Relaxed surfaces of PdBi3Au (P21/m)

Miller indices refer to the conventional cell with roughly a = 7.8 Å, b = 4.3 Å, c = 15.4 Å, beta = 97.0°. A slab's termination, or an adsorbate's site, needn't be the most stable one. Unless it was free, the lattice is the bulk crystal's, which may come from another functional.

A (001) slab (4 Au, 12 Bi and 4 Pd atoms), relaxed in r2SCAN with the first 10 atoms held:
20
Lattice="4.3184 0 0 0 7.8781 0 0 0 27.4001" pbc="T T F"
Bi 3.239 5.919 6.037
Bi 1.08 1.5 6.319
Au 1.08 4.284 6.782
Au 3.239 0.263 7.769
Bi 3.239 3.13 8.466
Bi 1.08 6.227 9.085
Au 1.08 1.173 9.712
Au 3.239 5.17 10.866
Bi 3.239 0.111 11.367
Bi 1.08 3.388 11.588
Bi 3.239 5.055 13.824
Bi 1.08 0.431 14.102
Pd 1.08 3.279 14.348
Pd 3.239 7.255 15.643
Bi 3.239 2.305 16.217
Bi 1.08 5.409 16.61
Pd 1.08 0.534 17.147
Pd 3.239 4.344 18.234
Bi 3.239 7.208 18.528
Bi 1.08 2.706 18.943

A (001) slab (4 Au, 12 Bi and 4 Pd atoms), relaxed in r2SCAN with the first 10 atoms held:
20
Lattice="4.3184 0 0 0 7.8781 0 0 0 27.4001" pbc="T T F"
Bi 1.08 2.784 5.936
Bi 3.239 7.284 6.362
Pd 3.239 4.42 6.649
Pd 1.08 0.611 7.736
Bi 1.08 5.485 8.279
Bi 3.239 2.378 8.66
Pd 3.239 7.323 9.254
Pd 1.08 3.353 10.507
Bi 1.08 0.523 10.784
Bi 3.239 5.107 11.061
Bi 1.08 3.478 13.306
Bi 3.239 0.231 13.492
Au 3.239 5.307 13.951
Au 1.08 1.257 15.23
Bi 1.08 6.304 15.773
Bi 3.239 3.226 16.392
Au 3.239 0.353 17.123
Au 1.08 4.373 18.079
Bi 1.08 1.593 18.56
Bi 3.239 6 18.831

A (001) slab with H added as an adsorbate (8 Au, 24 Bi, 1 H and 8 Pd atoms), relaxed in r2SCAN with the first 20 atoms held:
41
Lattice="-8.6368 0 0 -4.3184 -7.8781 0 0 0 27.4001" pbc="T T F"
Bi -5.398 -1.96 6.037
Bi -1.08 -1.96 6.037
Bi -11.876 -6.378 6.319
Bi -7.557 -6.378 6.319
Au -7.557 -3.594 6.782
Au -3.239 -3.594 6.782
Au -9.716 -7.616 7.769
Au -5.398 -7.616 7.769
Bi -9.716 -4.748 8.466
Bi -5.398 -4.748 8.466
Bi -7.557 -1.651 9.085
Bi -3.239 -1.651 9.085
Au -11.876 -6.705 9.712
Au -7.557 -6.705 9.712
Au -9.716 -2.708 10.866
Au -5.398 -2.708 10.866
Bi -9.716 -7.767 11.367
Bi -5.398 -7.767 11.367
Bi -7.557 -4.49 11.588
Bi -3.239 -4.49 11.588
Bi -9.716 -2.857 13.846
Bi -5.398 -2.791 13.829
Bi -11.937 -7.465 14.127
Bi -7.496 -7.465 14.127
Pd -7.524 -4.619 14.341
Pd -3.272 -4.619 14.341
Pd -5.398 -0.583 15.622
Pd -1.08 -0.682 15.743
Bi -9.716 -5.475 16.207
Bi -5.398 -5.535 16.212
Bi -7.509 -2.439 16.592
Bi -3.287 -2.439 16.592
Pd -11.843 -7.274 17.136
Pd -7.59 -7.274 17.136
Pd -5.398 -3.492 18.241
Pd -9.716 -3.449 18.249
Bi -5.398 -0.596 18.536
Bi -1.08 -0.445 18.603
Bi -7.568 -5.111 18.961
Bi -3.228 -5.111 18.961
H -9.716 -2.435 19.548

A (001) slab with H added as an adsorbate (8 Au, 24 Bi, 1 H and 8 Pd atoms), relaxed in r2SCAN with the first 20 atoms held:
41
Lattice="-8.6368 0 0 -4.3184 -7.8781 0 0 0 27.4001" pbc="T T F"
Bi -5.398 -1.96 6.037
Bi -1.08 -1.96 6.037
Bi -11.876 -6.378 6.319
Bi -7.557 -6.378 6.319
Au -7.557 -3.594 6.782
Au -3.239 -3.594 6.782
Au -9.716 -7.616 7.769
Au -5.398 -7.616 7.769
Bi -9.716 -4.748 8.466
Bi -5.398 -4.748 8.466
Bi -7.557 -1.651 9.085
Bi -3.239 -1.651 9.085
Au -11.876 -6.705 9.712
Au -7.557 -6.705 9.712
Au -9.716 -2.708 10.866
Au -5.398 -2.708 10.866
Bi -9.716 -7.767 11.367
Bi -5.398 -7.767 11.367
Bi -7.557 -4.49 11.588
Bi -3.239 -4.49 11.588
Bi -9.642 -2.805 13.834
Bi -5.472 -2.805 13.834
Bi -11.876 -7.38 14.097
Bi -7.557 -7.351 14.082
Pd -3.239 -4.559 14.339
Pd -7.557 -4.594 14.51
Pd -5.349 -0.565 15.643
Pd -1.129 -0.565 15.643
Bi -9.922 -5.527 16.326
Bi -5.192 -5.527 16.326
Bi -3.239 -2.358 16.276
Bi -7.557 -2.441 16.613
Pd -7.557 -6.937 17.058
Pd -11.876 -7.543 17.192
Pd -10.286 -3.45 18.462
Pd -4.828 -3.45 18.462
Bi -5.23 -0.556 18.5
Bi -1.248 -0.556 18.5
Bi -7.557 -4.667 18.843
H -3.239 -2.955 19.018
Bi -3.239 -5.648 19.223

A (001) slab with CO added as an adsorbate (8 Au, 24 Bi, 1 C, 1 O and 8 Pd atoms), relaxed in r2SCAN with the first 20 atoms held:
42
Lattice="-8.6368 0 0 -4.3184 -7.8781 0 0 0 27.4001" pbc="T T F"
Bi -5.398 -1.96 6.037
Bi -1.08 -1.96 6.037
Bi -11.876 -6.378 6.319
Bi -7.557 -6.378 6.319
Au -7.557 -3.594 6.782
Au -3.239 -3.594 6.782
Au -9.716 -7.616 7.769
Au -5.398 -7.616 7.769
Bi -9.716 -4.748 8.466
Bi -5.398 -4.748 8.466
Bi -7.557 -1.651 9.085
Bi -3.239 -1.651 9.085
Au -11.876 -6.705 9.712
Au -7.557 -6.705 9.712
Au -9.716 -2.708 10.866
Au -5.398 -2.708 10.866
Bi -9.716 -7.767 11.367
Bi -5.398 -7.767 11.367
Bi -7.557 -4.49 11.588
Bi -3.239 -4.49 11.588
Bi -9.716 -2.824 13.815
Bi -5.398 -2.877 13.85
Bi -11.849 -7.492 14.06
Bi -7.584 -7.492 14.06
Pd -7.605 -4.638 14.367
Pd -3.191 -4.638 14.367
Pd -5.398 -0.703 15.624
Pd -1.08 -0.64 15.595
Bi -5.398 -5.553 16.082
Bi -9.716 -5.456 16.347
Bi -7.632 -2.48 16.63
Bi -3.164 -2.48 16.63
Pd -11.845 -7.303 17.014
Pd -7.588 -7.303 17.014
Pd -5.398 -3.506 18.103
Bi -5.398 -0.677 18.451
Bi -1.08 -0.316 18.502
Pd -9.716 -3.712 18.59
Bi -7.316 -5.318 18.993
Bi -3.479 -5.318 18.993
C -9.716 -3.039 20.4
O -9.716 -2.802 21.518

A (001) slab with CO added as an adsorbate (8 Au, 24 Bi, 1 C, 1 O and 8 Pd atoms), relaxed in r2SCAN with the first 20 atoms held:
42
Lattice="-8.6368 0 0 -4.3184 -7.8781 0 0 0 27.4001" pbc="T T F"
Bi -5.398 -1.96 6.037
Bi -1.08 -1.96 6.037
Bi -11.876 -6.378 6.319
Bi -7.557 -6.378 6.319
Au -7.557 -3.594 6.782
Au -3.239 -3.594 6.782
Au -9.716 -7.616 7.769
Au -5.398 -7.616 7.769
Bi -9.716 -4.748 8.466
Bi -5.398 -4.748 8.466
Bi -7.557 -1.651 9.085
Bi -3.239 -1.651 9.085
Au -11.876 -6.705 9.712
Au -7.557 -6.705 9.712
Au -9.716 -2.708 10.866
Au -5.398 -2.708 10.866
Bi -9.716 -7.767 11.367
Bi -5.398 -7.767 11.367
Bi -7.557 -4.49 11.588
Bi -3.239 -4.49 11.588
Bi -9.651 -2.793 13.848
Bi -5.466 -2.793 13.847
Bi -11.878 -7.334 14.088
Bi -7.558 -7.316 14.095
Pd -3.241 -4.526 14.359
Pd -7.559 -4.584 14.567
Pd -5.338 -0.535 15.635
Pd -1.142 -0.535 15.637
Bi -9.944 -5.469 16.347
Bi -5.173 -5.468 16.35
Bi -3.24 -2.319 16.294
Bi -7.557 -2.382 16.531
Pd -7.559 -6.817 17.042
Pd -11.876 -7.532 17.132
Bi -5.226 -0.466 18.493
Bi -1.253 -0.463 18.495
Pd -10.407 -3.435 18.656
Pd -4.701 -3.436 18.655
Bi -7.564 -4.522 18.832
Bi -3.235 -5.855 19.306
C -3.239 -2.849 19.958
O -3.241 -2.5 21.07

A (001) slab (8 Au, 24 Bi and 8 Pd atoms), relaxed in r2SCAN with the first 20 atoms held:
40
Lattice="-8.6368 0 0 -4.3184 -7.8781 0 0 0 27.4001" pbc="T T F"
Bi -5.398 -1.96 6.037
Bi -1.08 -1.96 6.037
Bi -11.876 -6.378 6.319
Bi -7.557 -6.378 6.319
Au -7.557 -3.594 6.782
Au -3.239 -3.594 6.782
Au -9.716 -7.616 7.769
Au -5.398 -7.616 7.769
Bi -9.716 -4.748 8.466
Bi -5.398 -4.748 8.466
Bi -7.557 -1.651 9.085
Bi -3.239 -1.651 9.085
Au -11.876 -6.705 9.712
Au -7.557 -6.705 9.712
Au -9.716 -2.708 10.866
Au -5.398 -2.708 10.866
Bi -9.716 -7.767 11.367
Bi -5.398 -7.767 11.367
Bi -7.557 -4.49 11.588
Bi -3.239 -4.49 11.588
Bi -9.716 -2.897 13.83
Bi -5.398 -2.894 13.829
Bi -11.876 -7.532 14.107
Bi -7.556 -7.532 14.107
Pd -7.555 -4.68 14.345
Pd -3.241 -4.68 14.345
Pd -5.398 -0.703 15.647
Pd -1.08 -0.705 15.646
Bi -9.716 -5.636 16.209
Bi -5.398 -5.637 16.206
Bi -7.557 -2.547 16.62
Bi -3.239 -2.547 16.62
Pd -11.875 -7.408 17.149
Pd -7.557 -7.408 17.149
Pd -9.716 -3.61 18.239
Pd -5.398 -3.611 18.238
Bi -5.398 -0.73 18.523
Bi -1.08 -0.727 18.524
Bi -7.557 -5.25 18.959
Bi -3.239 -5.25 18.959
